Relaxed point defects in CoB (Pnma)

Each is one defect in a periodic cell, named by the atoms that it adds and removes. Nearby atoms may have rearranged, and its site needn't be the most stable one. Unless it was free, the lattice is the bulk crystal's, which may come from another functional.

Cd in place of one Co atom (B48CdCo47), relaxed in r2SCAN:
96
Lattice="-5.1139 0 7.7629 5.1139 0 7.7629 5.1139 9.1335 0" pbc="T T T"
Co 3.447 6.827 1.46
B 4.83 8.28 1.551
Co 1.637 2.266 2.428
Co 1.648 5.317 2.436
B 5.286 6.824 2.445
B 0.06 0.763 2.599
Co -0.929 2.319 3.43
B 2.724 3.813 3.397
Co 4.206 5.324 3.395
B 2.708 6.836 3.409
Co 4.185 8.339 3.43
Co 0.91 0.763 4.395
B 2.382 2.288 4.365
Co 0.913 3.814 4.379
B 2.391 5.327 4.372
Co 6.028 6.845 4.379
B 2.381 8.367 4.368
B 7.496 8.37 4.365
Co -1.6 0.762 5.318
Co 3.405 0.762 5.309
B -0.139 2.302 5.341
Co 3.464 3.808 5.324
B -0.165 5.342 5.34
B 4.949 5.317 5.34
Co 3.481 6.84 5.336
B 4.975 8.357 5.341
B 0.196 0.763 6.32
Co 1.659 2.295 6.329
B 0.186 3.829 6.309
B 5.289 3.793 6.308
Co 1.65 5.343 6.317
Co 6.764 5.316 6.317
B 5.3 6.829 6.309
B 0.176 6.865 6.308
Co 1.672 8.389 6.286
Co 6.773 8.364 6.329
B -2.197 0.763 7.21
B 2.715 0.763 7.289
Co -0.838 2.311 7.262
Co 4.167 2.301 7.264
B -2.371 3.822 7.258
B 2.716 3.819 7.279
Co -0.897 5.346 7.273
Co 4.217 5.313 7.273
B 2.743 6.836 7.258
B 7.83 6.84 7.279
Co 4.277 8.348 7.262
Co 9.282 8.358 7.264
Cd -4.259 0.762 8.203
B -2.58 2.351 8.232
B 2.386 5.341 8.243
B 7.5 5.318 8.243
B 2.535 8.308 8.232
Co 0.916 0.763 8.264
B 2.379 2.293 8.261
Co 0.916 3.825 8.264
Co 6.036 3.769 8.257
Co 6.03 6.834 8.264
Co 0.922 6.89 8.257
B 7.492 8.365 8.261
Co -1.636 0.763 9.188
Co 3.46 0.762 9.246
B -0.149 2.297 9.224
Co -1.639 3.828 9.218
Co 3.447 3.832 9.223
B -0.158 5.336 9.219
B 4.956 5.323 9.219
Co 3.475 6.83 9.218
B 4.965 8.362 9.224
B 4.83 2.378 9.314
B 0.178 0.763 10.183
Co 1.65 2.293 10.197
B 0.172 3.814 10.193
B 5.286 3.835 10.208
Co 1.648 5.342 10.199
B 5.285 6.844 10.193
Co 1.637 8.392 10.19
Co 6.764 8.366 10.197
B -2.4 0.763 11.14
Co -0.925 2.28 11.139
Co 4.189 8.378 11.138
B 2.728 0.763 11.171
B 2.708 3.822 11.172
Co 4.206 5.335 11.158
B 2.724 6.846 11.16
Co 0.916 0.763 12.088
B 2.381 2.292 12.131
Co 0.901 3.81 12.133
B 2.391 5.331 12.135
Co 6.015 6.849 12.133
B -0.179 2.305 13.071
Co 3.481 3.819 13.099
Co 3.464 6.851 13.087
B 4.935 8.354 13.071
B 0.086 0.763 13.872
Co 1.671 2.27 14.048

Cd in place of one B atom (B47CdCo48, net moment 0.4 μB), relaxed in r2SCAN:
96
Lattice="-5.1139 0 7.7629 5.1139 0 7.7629 5.1139 9.1335 0" pbc="T T T"
B 4.941 8.224 1.317
Co 3.455 6.826 1.431
Co 1.814 2.47 2.405
Co 1.65 5.3 2.436
B 5.298 6.849 2.416
Cd 0.222 0.763 2.613
B 2.78 3.841 3.418
Co 4.216 5.356 3.39
B 2.662 6.805 3.398
Co 4.062 8.159 3.47
B 2.434 2.303 4.384
Co 0.925 3.792 4.386
B 2.385 5.32 4.382
Co 6.039 6.866 4.386
B 2.329 8.357 4.384
B 7.548 8.356 4.384
Co 1.074 0.762 4.69
Co -1.587 0.763 5.307
Co 3.471 0.763 5.32
Co 3.481 3.82 5.328
B -0.166 5.318 5.338
B 4.948 5.341 5.338
B -0.176 2.317 5.363
Co 3.444 6.807 5.372
B 4.938 8.342 5.363
B 0.159 3.819 6.32
B 5.285 3.817 6.297
Co 1.644 5.312 6.314
Co 6.758 5.347 6.314
B 0.171 6.842 6.297
B 5.273 6.839 6.32
Co 1.655 8.351 6.286
B 0.163 0.763 6.404
Co 1.654 2.344 6.363
Co 6.767 8.315 6.364
B -2.369 0.763 7.25
B 2.684 0.763 7.232
Co 4.19 2.298 7.248
Co 9.304 8.36 7.248
Co -0.911 2.289 7.277
B -2.385 3.82 7.273
B 2.723 3.82 7.28
Co -0.902 5.342 7.263
Co 4.212 5.317 7.263
B 2.729 6.839 7.273
B 7.837 6.838 7.28
Co 4.202 8.37 7.278
Co -4.166 0.763 8.09
B -2.724 2.295 8.221
Co 6.027 3.848 8.213
B 2.399 5.329 8.24
B 7.513 5.33 8.24
Co 0.913 6.81 8.213
B 2.39 8.364 8.221
Co 0.881 0.763 8.272
B 2.373 2.301 8.251
Co 0.909 3.827 8.275
Co 6.023 6.832 8.275
B 7.487 8.357 8.251
Co 3.297 0.763 9.125
B 4.941 2.435 9.079
Co -1.664 0.763 9.2
B -0.165 2.29 9.22
Co -1.597 3.845 9.184
Co 3.455 3.832 9.194
B -0.159 5.329 9.215
B 4.955 5.329 9.215
Co 3.517 6.814 9.184
B 4.949 8.368 9.22
B 0.155 0.763 10.194
Co 1.636 2.291 10.212
B 0.178 3.82 10.196
B 5.298 3.809 10.179
Co 1.65 5.358 10.199
B 5.292 6.838 10.196
Co 1.814 8.189 10.168
Co 6.75 8.367 10.212
B -2.403 0.763 11.129
Co -0.884 2.29 11.142
Co 4.23 8.369 11.142
B 2.755 0.763 11.15
Co 4.062 2.5 11.233
B 2.662 3.853 11.161
Co 4.216 5.303 11.153
B 2.78 6.818 11.181
Co 0.925 0.763 12.131
B 2.329 2.301 12.147
Co 0.887 3.828 12.138
B 2.385 5.339 12.145
Co 6.001 6.831 12.138
B -0.164 2.289 13.089
Co 3.444 3.851 13.135
Co 3.481 6.838 13.091
B 4.95 8.369 13.089
B 0.163 0.763 14.038
Co 1.655 2.308 14.049
